Relaxed point defects in ZnCd2SeTe2 (Imm2)

Each is one defect in a periodic cell, named by the atoms that it adds and removes. Nearby atoms may have rearranged, and its site needn't be the most stable one. Unless it was free, the lattice is the bulk crystal's, which may come from another functional.

One Se vacancy (Cd16Se7Te16Zn8, charge +2), relaxed in r2SCAN:
47
Lattice="0 -8.7981 6.256 0 8.7981 6.256 -13.3648 0 0" pbc="T T T"
Cd -11.178 -2.269 2.803
Cd -2.186 -2.267 2.802
Zn -6.683 2.199 3.043
Zn -6.683 -2.185 3.128
Cd -10.7 2.2 3.281
Cd -2.666 2.199 3.281
Se -6.683 -4.403 4.327
Se -6.681 0.027 4.343
Se -6.681 4.372 4.343
Te -11.233 -4.419 4.644
Te -2.128 -4.417 4.646
Te -11.259 -0.1 4.621
Te -2.108 -0.1 4.62
Te -11.256 4.501 4.62
Te -2.107 4.498 4.618
Zn -13.363 -3.628 5.818
Zn 0.001 8.024 5.816
Cd -8.732 -4.337 5.98
Cd -4.633 -4.338 5.98
Cd -8.748 0.003 6.004
Cd -4.616 0.003 6.004
Cd -8.747 4.397 6.004
Cd -4.615 4.397 6.003
Zn -0.001 0.118 6.188
Zn 0 4.281 6.186
Se 0.001 -1.98 7.544
Se 0.001 2.2 7.484
Se 0.001 6.378 7.544
Te -8.739 -6.597 7.647
Te -4.626 -6.599 7.649
Te -8.738 -2.193 7.745
Te -4.627 -2.191 7.745
Te -8.738 6.589 7.743
Te -4.627 6.591 7.744
Te -8.814 2.2 7.756
Te -4.551 2.199 7.754
Cd -11.179 -2.132 9.058
Cd -2.185 -2.132 9.058
Cd -11.286 2.199 9.106
Cd -2.078 2.199 9.107
Zn -6.682 2.199 9.308
Zn -6.682 -2.215 9.384
Se -6.682 0.004 10.583
Te -11.233 0.018 10.9
Te -2.131 0.017 10.901
Cd -8.732 -0.061 12.236
Cd -4.633 -0.062 12.236

One Se vacancy (Cd16Se7Te16Zn8, charge -3, atomic moments summing to 0.5 μB), relaxed in r2SCAN:
47
Lattice="0 -8.7981 6.256 0 8.7981 6.256 -13.3648 0 0" pbc="T T T"
Zn -0.155 0.079 0.47
Te -4.441 2.157 1.584
Cd -1.444 1.922 1.908
Cd -11.922 2.477 1.906
Cd -11.303 -2.106 2.919
Cd -2.051 -2.26 3.044
Zn -6.683 2.2 2.979
Zn -6.669 -2.203 3.057
Se -6.662 -4.409 4.383
Se -6.695 -0.022 4.373
Te -11.336 0.262 4.424
Te -2.027 4.137 4.424
Se -6.669 4.421 4.373
Te -2.094 0.122 4.526
Te -11.27 4.276 4.525
Te -11.285 -4.31 4.671
Te -1.962 -4.469 4.815
Cd -8.927 0.018 5.88
Cd -4.515 -0.016 5.944
Cd -8.85 4.415 5.944
Cd -4.437 4.381 5.88
Cd -4.538 -4.496 6.029
Cd -8.788 -4.41 6.028
Zn -13.36 0.052 6.143
Zn -0.003 4.347 6.143
Zn -13.209 -4.477 6.725
Se -13.324 -2.033 7.538
Se 0 2.2 7.535
Se -0.039 6.432 7.538
Te -4.561 -2.213 7.74
Te -8.802 6.612 7.74
Te -8.924 -6.556 7.84
Te -8.851 -2.136 7.762
Te -8.822 2.197 7.752
Te -4.543 2.201 7.752
Te -4.514 6.534 7.763
Cd -2.061 -2.293 9.175
Cd -11.291 2.228 9.227
Cd -2.074 2.17 9.228
Zn -6.695 -2.197 9.312
Cd -11.312 -2.139 9.3
Zn -6.682 2.199 9.316
Se -6.702 0.009 10.639
Te -2.079 -0.09 10.928
Te -11.402 0.069 11.071
Cd -4.576 0.01 12.284
Cd -8.827 0.097 12.285

One Te vacancy (Cd16Se8Te15Zn8, charge +2), relaxed in r2SCAN:
47
Lattice="0 -8.7981 6.256 0 8.7981 6.256 -13.3648 0 0" pbc="T T T"
Te -8.792 -2.118 1.526
Cd -11.328 -2.21 2.827
Cd -2.164 2.199 2.819
Cd -2.073 -2.204 2.915
Zn -6.603 -2.168 3.011
Cd -11.855 2.199 3.256
Zn -6.226 2.199 3.434
Se -6.621 -4.378 4.298
Se -6.678 0.001 4.382
Se -6.679 4.395 4.383
Te -11.318 -4.427 4.598
Te -2.104 -4.424 4.615
Te -2.105 0.024 4.602
Te -2.105 4.375 4.603
Te -11.206 -0.066 4.655
Te -11.205 4.465 4.656
Cd -8.808 -3.97 5.601
Cd -4.563 -4.355 5.977
Cd -4.549 -0.005 6.018
Cd -4.549 4.4 6.018
Cd -8.738 -0.004 6.07
Cd -8.738 4.398 6.071
Zn -0.045 -4.351 6.234
Zn -0.006 -0.006 6.19
Zn -0.006 4.404 6.19
Zn -0.045 8.749 6.231
Se -0.036 -6.6 7.444
Se -0.001 2.199 7.438
Se -0.035 -2.185 7.476
Se -0.035 6.584 7.476
Te -4.638 -6.602 7.682
Te -4.515 -2.207 7.742
Te -4.513 6.604 7.741
Te -8.792 -2.285 7.783
Te -8.789 2.198 7.781
Te -4.559 2.198 7.753
Cd -11.329 -2.191 9.083
Cd -11.293 2.198 9.058
Cd -2.069 2.198 9.093
Cd -2.074 -2.195 9.171
Zn -6.604 -2.234 9.269
Zn -6.665 2.197 9.303
Se -6.621 -0.025 10.555
Te -11.315 0.026 10.854
Te -2.106 0.023 10.87
Cd -8.808 -0.433 11.857
Cd -4.563 -0.048 12.233

One Te vacancy (Cd16Se8Te15Zn8, charge -2), loosely relaxed in r2SCAN:
47
Lattice="0 -8.7981 6.256 0 8.7981 6.256 -13.3648 0 0" pbc="T T T"
Cd -10.904 1.95 2.347
Zn -6.76 2.855 2.525
Cd -2.054 -2.203 2.77
Cd -1.979 2.16 2.883
Cd -11.21 -2.348 2.979
Zn -6.806 -2.212 3.144
Se -6.765 0.059 4.212
Te -11.201 4.161 4.394
Se -6.674 4.59 4.377
Se -6.806 -4.425 4.457
Te -11.258 0.008 4.547
Te -2.095 -4.393 4.565
Te -2.111 -0.041 4.631
Te -2.096 4.402 4.597
Te -10.996 -4.496 4.796
Cd -8.773 -0.086 5.938
Cd -4.709 0.007 5.872
Cd -4.604 -4.366 5.951
Cd -4.577 4.424 6.017
Cd -8.844 4.453 5.957
Zn -13.279 -4.476 6.083
Zn -13.272 4.337 6.099
Zn -13.313 -0.028 6.188
Cd -9.271 -8.118 6.731
Cd -8.291 -5.162 6.83
Se -13.361 -6.657 7.419
Se -13.34 -2.247 7.446
Se -13.271 6.524 7.447
Se -13.334 2.188 7.484
Te -4.418 -6.565 7.734
Te -8.772 -2.321 7.683
Te -8.797 2.189 7.689
Te -4.629 2.177 7.735
Te -8.833 6.709 7.686
Te -4.664 -2.135 7.754
Te -4.618 6.619 7.787
Cd -2.117 -2.206 9.021
Cd -11.215 -2.273 9.099
Cd -2.119 2.169 9.082
Cd -11.244 2.215 9.181
Zn -6.825 -1.953 9.428
Zn -6.749 2.223 9.409
Te -11.217 -0.071 10.847
Se -6.954 0.155 10.818
Te -2.184 -0.047 10.858
Cd -4.719 0.029 12.229
Zn -13.358 -0.032 12.372

One Te vacancy (Cd16Se8Te15Zn8, charge +1, atomic moments summing to 0.5 μB), relaxed in r2SCAN:
47
Lattice="0 -8.7981 6.256 0 8.7981 6.256 -13.3648 0 0" pbc="T T T"
Te -8.799 -2.114 1.59
Cd -2.174 2.199 2.833
Cd -11.346 -2.23 2.856
Cd -2.106 -2.199 2.867
Zn -6.627 -2.228 3.098
Cd -11.904 2.199 3.261
Zn -6.078 2.198 3.598
Se -6.584 -4.443 4.322
Se -6.688 -0.038 4.391
Se -6.688 4.434 4.391
Te -11.319 -4.461 4.592
Te -2.106 -4.401 4.596
Te -2.105 0.001 4.599
Te -2.106 4.397 4.599
Te -11.216 -0.054 4.655
Te -11.216 4.451 4.655
Cd -8.799 -3.675 5.439
Cd -4.545 -4.379 5.997
Cd -4.563 -0.008 6.002
Cd -4.564 4.405 6.003
Cd -8.736 -0.064 6.08
Cd -8.736 4.46 6.08
Zn -0.042 -4.355 6.208
Zn -0.007 -0.007 6.186
Zn -0.008 4.405 6.185
Se -0.059 -6.599 7.431
Se -0.009 2.199 7.438
Se -0.035 -2.193 7.467
Se -0.035 6.59 7.467
Te -4.636 -6.6 7.706
Te -4.561 -2.206 7.744
Te -8.752 2.198 7.742
Te -4.537 2.198 7.726
Te -4.561 6.604 7.745
Te -8.799 -2.289 7.847
Cd -11.258 2.198 9.014
Cd -11.346 -2.171 9.112
Cd -2.105 -2.202 9.123
Cd -2.072 2.198 9.104
Zn -6.624 2.198 9.304
Zn -6.627 -2.175 9.352
Se -6.583 0.04 10.576
Te -11.319 0.06 10.849
Te -2.106 0 10.854
Cd -8.798 -0.725 11.695
Cd -4.545 -0.023 12.254
Zn -0.042 -0.046 12.466

One Te vacancy (Cd16Se8Te15Zn8, charge -3, atomic moments summing to 0.5 μB), relaxed in r2SCAN:
47
Lattice="0 -8.7981 6.256 0 8.7981 6.256 -13.3648 0 0" pbc="T T T"
Cd -10.72 2.14 2.187
Zn -6.846 3.26 2.336
Cd -2.079 -2.182 2.816
Cd -2.025 2.152 2.848
Cd -11.181 -2.258 2.99
Zn -6.803 -2.335 3.219
Se -6.741 -0.127 4.293
Se -6.685 4.659 4.432
Se -6.833 -4.492 4.476
Te -11.236 0.131 4.478
Te -11.252 4.197 4.485
Te -2.096 -4.416 4.565
Te -2.058 4.38 4.62
Te -2.111 -0.023 4.655
Te -11.023 -4.466 4.773
Cd -4.621 -4.456 5.938
Cd -8.8 -0.105 5.946
Cd -4.701 -0.092 5.92
Cd -4.548 4.429 5.994
Cd -8.884 4.501 5.985
Zn -13.291 -4.504 6.112
Zn -13.271 -0.029 6.151
Zn -13.25 4.393 6.189
Cd -8.976 -8.169 6.459
Cd -8.674 -5.284 6.835
Se -13.34 -2.259 7.434
Se -13.34 -6.651 7.462
Se -13.32 2.174 7.5
Se -13.293 6.58 7.513
Te -8.832 -2.303 7.689
Te -8.789 2.197 7.672
Te -4.612 2.159 7.699
Te -8.799 6.729 7.712
Te -4.518 -6.598 7.797
Te -4.627 -2.234 7.768
Te -4.62 6.587 7.808
Cd -11.244 -2.284 9.139
Cd -2.091 -2.231 9.053
Cd -2.114 2.144 9.076
Cd -11.217 2.197 9.189
Zn -6.825 -1.988 9.382
Zn -6.727 2.238 9.365
Se -6.848 0.115 10.709
Te -11.254 -0.08 10.864
Te -2.186 -0.054 10.879
Cd -4.716 0.007 12.272
Zn -0.003 -0.007 12.416

One Zn vacancy (Cd16Se8Te16Zn7, charge -2), relaxed in r2SCAN:
47
Lattice="0 -8.7981 6.256 0 8.7981 6.256 -13.3648 0 0" pbc="T T T"
Cd -11.341 -2.266 2.808
Cd -2.025 -2.27 2.809
Cd -11.34 2.263 2.807
Cd -2.024 2.259 2.807
Zn -6.682 -2.2 3.047
Zn -6.681 2.196 3.047
Se -6.681 -4.412 4.343
Se -6.681 4.409 4.344
Se -6.681 -0.002 4.364
Te -11.263 -4.407 4.627
Te -2.102 -4.411 4.629
Te -11.274 -0.001 4.552
Te -2.09 -0.003 4.552
Te -11.262 4.404 4.627
Te -2.101 4.4 4.627
Cd -8.791 -4.427 5.983
Cd -4.574 -4.428 5.986
Cd -8.819 -0.001 5.964
Cd -4.544 -0.003 5.965
Cd -8.791 4.427 5.984
Cd -4.573 4.423 5.985
Zn 0 -0.001 6.189
Zn 0 -4.338 6.3
Zn 0.001 4.334 6.3
Se 0.001 -6.469 7.44
Se -0.001 6.464 7.441
Se -13.363 -2.138 7.509
Se 0.001 2.134 7.51
Te -8.796 -6.633 7.734
Te -4.566 -6.636 7.733
Te -8.815 -2.204 7.737
Te -4.549 -2.204 7.739
Te -8.814 2.201 7.736
Te -4.547 2.198 7.739
Te -8.797 6.632 7.734
Te -4.567 6.632 7.733
Cd -11.273 -2.08 9.207
Cd -2.087 -2.082 9.207
Cd -11.274 2.076 9.207
Cd -2.087 2.074 9.208
Zn -6.682 -2.18 9.299
Zn -6.682 2.177 9.298
Se -6.682 -0.002 10.605
Te -11.451 -0.004 11.025
Te -1.914 -0.002 11.025
Cd -8.901 -0.001 12.108
Cd -4.463 -0.003 12.107

One interstitial Se atom (Cd16Se9Te16Zn8, charge -2), relaxed in r2SCAN:
49
Lattice="0 -8.7981 6.256 0 8.7981 6.256 -13.3648 0 0" pbc="T T T"
Te -8.803 -1.933 1.413
Te -4.56 -1.934 1.41
Te -8.96 2.302 1.695
Te -4.398 2.303 1.696
Cd -11.193 -2.136 2.896
Cd -2.174 -2.138 2.893
Zn -6.683 -1.668 2.998
Zn -6.681 2.27 3.039
Cd -11.334 2.249 3.108
Cd -2.022 2.247 3.108
Se -6.677 -3.664 4.181
Se -6.681 0.271 4.464
Se -6.68 4.29 4.46
Te -11.255 -4.392 4.599
Te -2.097 -4.392 4.598
Te -11.273 -0.02 4.757
Te -2.086 -0.023 4.757
Te -11.241 4.477 4.815
Te -2.117 4.476 4.814
Se -6.68 -6.582 5.385
Cd -8.633 -4.51 5.75
Cd -4.721 -4.511 5.75
Cd -8.757 -0.012 6.093
Cd -4.605 -0.016 6.091
Zn -13.363 -8.716 6.246
Zn -13.36 -4.397 6.237
Cd -8.704 4.505 6.159
Cd -4.654 4.504 6.156
Zn -13.362 -0.094 6.332
Zn -13.363 4.524 6.34
Se -13.361 2.207 7.484
Se -13.361 -6.551 7.597
Te -8.854 -2.361 7.63
Te -4.504 -2.363 7.629
Se -13.361 -2.261 7.622
Se 0.001 6.717 7.593
Te -8.749 2.207 7.83
Te -4.608 2.207 7.827
Zn -6.68 -2.68 9.096
Cd -11.276 2.196 9.111
Cd -2.082 2.195 9.109
Cd -11.182 -2.2 9.199
Cd -2.175 -2.201 9.198
Zn -6.677 1.573 9.36
Se -6.676 -0.724 10.392
Te -11.228 0.053 10.914
Te -2.131 0.052 10.913
Cd -8.593 0.25 12.099
Cd -4.762 0.253 12.105

One interstitial Se atom (Cd16Se9Te16Zn8, charge -1, atomic moments summing to 0.7 μB), loosely relaxed in r2SCAN:
49
Lattice="0 -8.7981 6.256 0 8.7981 6.256 -13.3648 0 0" pbc="T T T"
Te -8.892 2.214 1.6
Te -4.468 2.213 1.601
Cd -11.256 -2.201 2.866
Cd -2.102 -2.201 2.866
Zn -6.682 -1.809 2.911
Cd -11.289 2.158 3.001
Cd -2.071 2.158 3
Zn -6.681 2.342 3.039
Se -6.679 0.287 4.335
Se -6.679 4.381 4.414
Te -11.278 -4.417 4.607
Te -2.081 -4.417 4.608
Te -11.264 -0.072 4.694
Te -2.097 -0.072 4.693
Te -11.26 4.382 4.719
Te -2.099 4.381 4.719
Se -6.68 -5.888 4.946
Se -6.679 -2.96 4.955
Cd -8.794 -4.42 5.936
Cd -4.564 -4.421 5.937
Cd -8.726 -0.138 5.98
Cd -4.633 -0.14 5.982
Cd -8.756 4.378 6.045
Cd -4.602 4.378 6.046
Zn -13.363 -8.744 6.291
Zn -13.363 -4.408 6.255
Zn 0.001 -0.085 6.277
Zn -13.362 4.384 6.273
Se -13.361 2.154 7.505
Se -13.361 6.609 7.509
Se -13.362 -6.576 7.581
Se -13.36 -2.245 7.582
Te -8.816 2.112 7.704
Te -4.544 2.111 7.706
Te -8.817 6.645 7.7
Te -4.544 6.644 7.703
Te -8.893 -2.253 7.849
Te -4.462 -2.254 7.852
Cd -11.258 2.163 9.126
Cd -2.099 2.164 9.125
Zn -6.681 1.749 9.161
Zn -6.679 -2.388 9.277
Cd -11.286 -2.192 9.258
Cd -2.068 -2.194 9.257
Se -6.678 -0.341 10.59
Te -11.265 0.037 10.957
Te -2.093 0.034 10.953
Cd -8.722 0.102 12.238
Cd -4.633 0.1 12.238

One interstitial Te atom (Cd16Se8Te17Zn8, charge -2), loosely relaxed in r2SCAN:
49
Lattice="0 -8.7981 6.256 0 8.7981 6.256 -13.3648 0 0" pbc="T T T"
Te -4.256 -2.092 1.786
Zn -6.856 1.57 2.705
Cd -11.212 -2.279 2.834
Cd -2.231 2.092 2.787
Zn -6.573 -2.251 2.948
Cd -11.265 2.068 2.855
Cd -1.915 -2.292 3.146
Te -6.736 3.657 4.115
Se -6.76 -4.222 4.382
Se -6.756 -0.235 4.354
Te -11.349 4.353 4.493
Te -2.152 4.351 4.503
Te -11.278 -4.463 4.632
Te -11.252 -0.091 4.646
Te -2.108 -4.582 4.706
Te -2.113 0.03 4.709
Se -6.237 6.704 5.317
Cd -8.822 4.471 5.78
Cd -4.588 4.7 5.948
Cd -4.656 -4.496 5.985
Cd -4.678 0.088 5.988
Cd -8.81 -4.464 6.056
Cd -8.765 -0.014 6.067
Zn -0.061 4.382 6.12
Zn -13.36 -4.557 6.225
Zn -13.359 0.041 6.216
Zn -0.002 8.688 6.177
Se -0.031 -2.26 7.369
Te -8.971 -6.878 7.476
Te -4.621 -6.838 7.542
Se -0.034 -6.742 7.505
Se -0.024 2.223 7.476
Se -0.004 6.52 7.502
Te -4.603 -2.222 7.644
Te -8.983 2.332 7.588
Te -4.604 2.396 7.59
Te -8.822 6.584 7.693
Te -8.764 -2.251 7.793
Cd -11.331 -2.253 9
Cd -2.124 -2.265 9.002
Cd -2.204 2.165 9.021
Cd -11.312 2.127 9.147
Zn -6.828 2.734 9.072
Zn -6.61 -2.659 9.307
Se -6.754 0.687 10.153
Te -2.059 -0.068 10.749
Te -11.267 -0.126 10.818
Cd -8.544 -0.183 11.83
Cd -4.703 0.016 11.758

Se in place of one Cd atom (Cd15Se9Te16Zn8, charge +1, atomic moments summing to 0.6 μB), relaxed in r2SCAN:
48
Lattice="0 -8.7981 6.256 0 8.7981 6.256 -13.3648 0 0" pbc="T T T"
Cd -11.278 -2.177 2.844
Cd -2.084 -2.198 2.846
Cd -11.279 2.173 2.843
Cd -2.085 2.194 2.847
Zn -6.657 -2.205 2.996
Zn -6.658 2.201 2.997
Se -6.651 -0.002 4.201
Se -6.665 -4.384 4.328
Se -6.666 4.379 4.328
Te -11.261 -4.372 4.611
Te -2.108 -4.402 4.593
Te -11.228 -0.002 4.648
Te -2.094 -0.002 4.6
Te -11.263 4.368 4.611
Te -2.107 4.398 4.593
Cd -8.769 -4.384 5.912
Cd -4.627 -0.002 5.914
Cd -8.77 4.377 5.914
Cd -4.569 -4.388 5.974
Cd -4.569 4.384 5.973
Zn -0.017 -4.411 6.192
Zn -0.002 -0.002 6.194
Zn -0.018 4.408 6.193
Se -8.434 -0.003 6.487
Se -13.363 -6.605 7.463
Se -0.042 -2.209 7.456
Se -0.042 2.205 7.455
Se -13.362 6.602 7.463
Te -4.547 -6.588 7.711
Te -8.799 -6.543 7.72
Te -4.602 -2.181 7.714
Te -4.603 2.176 7.713
Te -8.798 6.538 7.721
Te -4.545 6.584 7.711
Te -8.856 -2.22 7.875
Te -8.858 2.213 7.877
Cd -2.132 -2.199 9.101
Cd -2.132 2.194 9.101
Cd -11.454 -2.189 9.2
Cd -11.455 2.183 9.201
Zn -6.619 -2.194 9.383
Zn -6.62 2.191 9.382
Se -6.676 -0.002 10.627
Te -2.11 -0.002 10.849
Te -11.244 -0.003 10.919
Cd -4.562 -0.002 12.245
Cd -8.751 -0.002 12.282
Zn -0.025 -0.001 12.45

Te in place of one Cd atom (Cd15Se8Te17Zn8, charge +1, atomic moments summing to 0.6 μB), loosely relaxed in r2SCAN:
48
Lattice="0 -8.7981 6.256 0 8.7981 6.256 -13.3648 0 0" pbc="T T T"
Cd -2.082 -2.195 2.845
Cd -2.082 2.192 2.845
Cd -11.292 -2.168 2.857
Cd -11.292 2.164 2.856
Zn -6.649 -2.26 2.963
Zn -6.65 2.258 2.962
Se -6.537 -0.002 4.109
Se -6.659 -4.374 4.351
Se -6.659 4.369 4.351
Te -11.279 -4.363 4.624
Te -2.107 -4.398 4.584
Te -2.087 -0.001 4.596
Te -11.279 4.358 4.626
Te -2.107 4.395 4.585
Te -11.217 -0.001 4.657
Cd -8.783 -4.424 5.914
Cd -4.588 -0.003 5.922
Cd -8.782 4.416 5.915
Cd -4.552 -4.374 5.973
Cd -4.552 4.369 5.973
Zn -0.032 -4.404 6.2
Zn -13.361 -0.001 6.185
Zn -0.032 4.402 6.201
Te -8.313 -0.005 6.411
Se 0 -6.602 7.461
Se -0.06 -2.198 7.458
Se -0.061 2.195 7.458
Se 0.001 6.6 7.462
Te -8.81 -6.574 7.727
Te -4.535 -6.58 7.692
Te -4.611 -2.178 7.721
Te -4.612 2.173 7.72
Te -8.81 6.567 7.728
Te -4.535 6.575 7.692
Te -8.881 -2.333 7.929
Te -8.884 2.324 7.928
Cd -2.142 -2.19 9.112
Cd -2.144 2.186 9.112
Cd -11.48 -2.199 9.212
Cd -11.482 2.193 9.213
Zn -6.628 -2.212 9.39
Zn -6.63 2.21 9.389
Se -6.686 -0.002 10.609
Te -11.25 -0.002 10.913
Te -2.118 -0.002 10.866
Cd -4.585 -0.003 12.238
Cd -8.752 -0.005 12.266
Zn -0.023 -0.001 12.452

Te in place of one Zn atom (Cd16Se8Te17Zn7, charge +2), relaxed in r2SCAN:
48
Lattice="0 -8.7981 6.256 0 8.7981 6.256 -13.3648 0 0" pbc="T T T"
Te 0.001 0.004 0.113
Cd -11.214 -2.238 2.875
Cd -2.152 -2.241 2.875
Cd -11.213 2.238 2.876
Cd -2.153 2.237 2.876
Zn -6.683 -2.179 3.086
Zn -6.683 2.177 3.088
Se -6.683 -4.374 4.343
Se -6.683 4.374 4.341
Se -6.682 -0.001 4.354
Te -11.258 0 4.557
Te -2.107 -0.002 4.555
Te -11.218 -4.393 4.652
Te -2.148 -4.395 4.652
Te -11.219 4.393 4.651
Te -2.145 4.392 4.651
Cd -8.727 -4.364 6.008
Cd -4.639 -4.364 6.008
Cd -8.79 0.001 5.952
Cd -4.574 0 5.952
Cd -8.727 4.365 6.006
Cd -4.638 4.364 6.005
Zn -0.001 -4.159 6.111
Zn -0.001 0 6.11
Zn 0 4.163 6.115
Se 0.001 -2.097 7.473
Se 0 2.097 7.473
Se 0 -6.204 7.561
Se 0 6.204 7.563
Te -8.777 -6.566 7.743
Te -4.589 -6.567 7.744
Te -8.778 6.567 7.743
Te -4.588 6.565 7.744
Te -8.79 -2.164 7.761
Te -4.573 -2.165 7.762
Te -8.79 2.166 7.762
Te -4.575 2.165 7.761
Cd -11.273 -2.344 9.043
Cd -2.09 -2.344 9.045
Cd -11.274 2.344 9.043
Cd -2.092 2.342 9.043
Zn -6.682 -2.23 9.344
Zn -6.683 2.231 9.345
Se -6.682 0 10.589
Te -11.201 0.001 10.801
Te -2.164 -0.001 10.804
Cd -8.648 0.001 12.356
Cd -4.72 -0.001 12.358

Cd in place of one Se atom (Cd17Se7Te16Zn8, charge +2), loosely relaxed in r2SCAN:
48
Lattice="0 -8.7981 6.256 0 8.7981 6.256 -13.3648 0 0" pbc="T T T"
Cd -11.214 -2.268 2.831
Cd -2.223 -2.184 2.825
Cd -2.035 2.199 2.846
Zn -6.68 2.2 3.049
Zn -6.688 -2.2 3.131
Cd -10.871 2.199 3.153
Se -6.714 -4.406 4.345
Se -6.702 0.018 4.335
Se -6.702 4.381 4.335
Te -11.292 -0.083 4.614
Te -2.106 0.002 4.577
Te -2.106 4.398 4.576
Te -11.292 4.482 4.614
Te -11.299 -4.435 4.693
Te -2.18 -4.408 4.655
Zn -0.057 -3.654 5.907
Cd -4.596 0.046 5.95
Cd -4.596 4.354 5.949
Zn -0.054 8.054 5.905
Cd -4.699 -4.389 6.047
Cd -8.771 -4.332 5.995
Cd -8.774 0.001 5.988
Cd -8.774 4.399 5.988
Zn -0.035 0.114 6.194
Zn -0.036 4.286 6.193
Cd -0.47 -6.598 6.753
Se -0.013 2.2 7.497
Se -0.037 -1.967 7.578
Se -0.037 6.366 7.577
Te -8.759 -6.597 7.654
Te -4.639 -2.153 7.718
Te -4.638 6.554 7.717
Te -4.55 -6.598 7.755
Te -8.777 -2.172 7.758
Te -8.832 2.2 7.75
Te -4.589 2.2 7.761
Te -8.777 6.571 7.759
Cd -2.222 -2.213 9.082
Cd -11.214 -2.13 9.087
Cd -11.29 2.201 9.104
Cd -2.118 2.199 9.077
Zn -6.715 2.199 9.326
Zn -6.688 -2.199 9.387
Se -6.715 0.008 10.601
Te -11.296 0.039 10.948
Te -2.179 0.009 10.912
Cd -8.771 -0.066 12.253
Cd -4.698 -0.008 12.302

Cd in place of one Se atom (Cd17Se7Te16Zn8, charge +4), relaxed in r2SCAN:
48
Lattice="0 -8.7981 6.256 0 8.7981 6.256 -13.3648 0 0" pbc="T T T"
Cd -2.106 -1.973 2.578
Cd -11.102 -2.278 2.867
Zn -6.7 -2.155 3.172
Zn -6.832 2.201 3.248
Cd -10.662 2.199 3.258
Cd -2.709 2.201 3.438
Se -6.701 -4.397 4.313
Se -6.657 0.03 4.4
Se -6.658 4.372 4.4
Te -2.096 -4.249 4.611
Te -11.225 -0.089 4.618
Te -11.226 4.488 4.616
Te -11.185 -4.457 4.659
Te -2.088 -0.136 4.676
Te -2.089 4.538 4.677
Zn -13.242 -3.559 5.812
Zn -13.238 7.956 5.816
Cd -8.712 -4.328 6.013
Cd -4.737 -4.206 5.987
Cd -8.756 0.004 6.041
Cd -4.603 0.012 6.046
Cd -8.757 4.396 6.04
Cd -4.604 4.389 6.048
Cd -2.359 -6.596 6.054
Zn -13.298 0.139 6.181
Zn -13.299 4.259 6.181
Se -13.317 2.199 7.49
Se -13.262 -1.949 7.557
Se -13.26 6.346 7.559
Te -8.658 -6.598 7.656
Te -4.63 -6.597 7.669
Te -8.703 -2.19 7.761
Te -4.622 -2.156 7.809
Te -8.79 2.2 7.763
Te -4.543 2.2 7.791
Te -8.704 6.588 7.762
Te -4.624 6.558 7.809
Cd -2.106 -2.42 8.838
Cd -2.056 2.199 9.015
Cd -11.103 -2.123 9.12
Cd -11.239 2.2 9.095
Zn -6.69 2.2 9.314
Zn -6.7 -2.242 9.427
Se -6.701 -0.001 10.57
Te -2.093 -0.146 10.872
Te -11.184 0.056 10.913
Cd -4.737 -0.19 12.244
Cd -8.712 -0.072 12.27

Cd in place of one Se atom (Cd17Se7Te16Zn8, charge -2), relaxed in r2SCAN:
48
Lattice="0 -8.7981 6.256 0 8.7981 6.256 -13.3648 0 0" pbc="T T T"
Zn -12.926 -0.021 0.47
Cd -11.778 2.199 1.691
Cd -2.043 -2.244 2.883
Cd -11.238 -2.1 2.92
Zn -6.697 -2.167 3.031
Cd -2.471 2.2 2.997
Zn -6.896 2.2 3.095
Se -6.614 -4.382 4.308
Se -6.768 -0.001 4.384
Te -11.325 0.241 4.424
Te -11.326 4.161 4.424
Se -6.768 4.402 4.384
Te -11.209 -4.332 4.585
Te -1.936 -4.41 4.716
Te -2.161 -0.048 4.672
Te -2.163 4.448 4.672
Cd -8.72 -4.437 5.926
Cd -4.481 -4.425 5.944
Cd -8.971 -0.002 5.932
Cd -8.972 4.402 5.932
Cd -4.65 -0.043 6.003
Cd -4.651 4.443 6.004
Zn -13.288 0.072 6.15
Zn -13.289 4.327 6.15
Zn -12.919 -4.377 6.727
Cd -1.037 -6.596 7.043
Se -13.307 -2.022 7.512
Se 0 2.2 7.504
Se -13.307 6.421 7.512
Te -8.929 -6.598 7.708
Te -4.876 -6.598 7.725
Te -8.796 -2.217 7.69
Te -8.799 2.2 7.726
Te -4.549 2.2 7.73
Te -8.796 6.616 7.689
Te -4.546 -2.239 7.764
Te -4.546 6.639 7.764
Cd -2.042 -2.155 9.138
Cd -11.237 -2.296 9.176
Cd -11.267 2.2 9.161
Cd -2.085 2.199 9.185
Zn -6.697 -2.231 9.288
Zn -6.672 2.201 9.295
Se -6.614 -0.016 10.563
Te -11.211 -0.066 10.843
Te -1.937 0.011 10.973
Cd -8.719 0.038 12.182
Cd -4.481 0.026 12.2

Cd in place of one Se atom (Cd17Se7Te16Zn8, charge -4), relaxed in r2SCAN:
48
Lattice="0 -8.7981 6.256 0 8.7981 6.256 -13.3648 0 0" pbc="T T T"
Zn -13.301 0.128 0.15
Te -9.086 2.2 1.564
Cd -2.108 -2.034 2.822
Zn -6.711 2.2 2.757
Cd -11.28 -2.009 2.903
Zn -6.71 -2.142 3.104
Cd -0.372 2.2 3.574
Se -6.708 -4.405 4.344
Se -6.721 -0.007 4.379
Se -6.72 4.407 4.38
Te -11.272 -4.303 4.497
Te -2.083 -4.279 4.495
Te -11.268 0.165 4.639
Te -11.269 4.233 4.64
Te -2.177 0.036 4.727
Te -2.176 4.363 4.728
Cd -4.539 -4.504 5.917
Cd -8.847 -4.505 5.962
Cd -8.861 -0.082 5.992
Cd -4.637 -0.065 6.031
Cd -8.861 4.481 5.992
Cd -4.636 4.466 6.032
Zn -13.358 -0.081 6.247
Zn -13.358 4.484 6.249
Zn -13.301 -4.524 6.412
Cd -1.432 -6.598 7.249
Se -13.346 -2.205 7.501
Se -0.015 2.201 7.49
Se -13.346 6.609 7.501
Cd -12.027 -6.599 7.602
Te -8.794 -2.285 7.746
Te -4.625 -2.307 7.738
Te -8.788 2.2 7.718
Te -8.796 6.684 7.746
Te -4.626 6.707 7.739
Te -4.344 -6.599 7.797
Te -4.595 2.2 7.752
Cd -2.108 -2.365 9.078
Cd -11.279 2.2 9.12
Cd -11.279 -2.391 9.158
Cd -2.087 2.2 9.155
Zn -6.71 2.2 9.315
Zn -6.708 -2.258 9.359
Se -6.707 0.007 10.6
Te -11.269 -0.096 10.751
Te -2.085 -0.12 10.751
Cd -8.845 0.107 12.218
Cd -4.54 0.106 12.175
